Relaxed structures from a DFT study of a free-standing 0.89 nm thick (100) film of Cu (Fm-3m); 5 atomic layers

They can include metastable forms, forms that only their symmetry keeps from distorting, and reference structures, such as a clean host or a free molecule. Many lattices were held, and may come from another functional.

A film (5 Cu atoms), relaxed in PBEsol:
5
Lattice="2.5284 0 0 0 2.5284 0 0 0 22.2" pbc="T T F"
Cu 0 0 7.592
Cu 1.264 1.264 9.313
Cu 0 0 11.1
Cu 1.264 1.264 12.887
Cu 0 0 14.608

A film (5 Cu atoms), relaxed in r2SCAN:
5
Lattice="2.5284 0 0 0 2.5284 0 0 0 22.2" pbc="T T F"
Cu 0 0 7.557
Cu 1.264 1.264 9.297
Cu 0 0 11.1
Cu 1.264 1.264 12.903
Cu 0 0 14.643
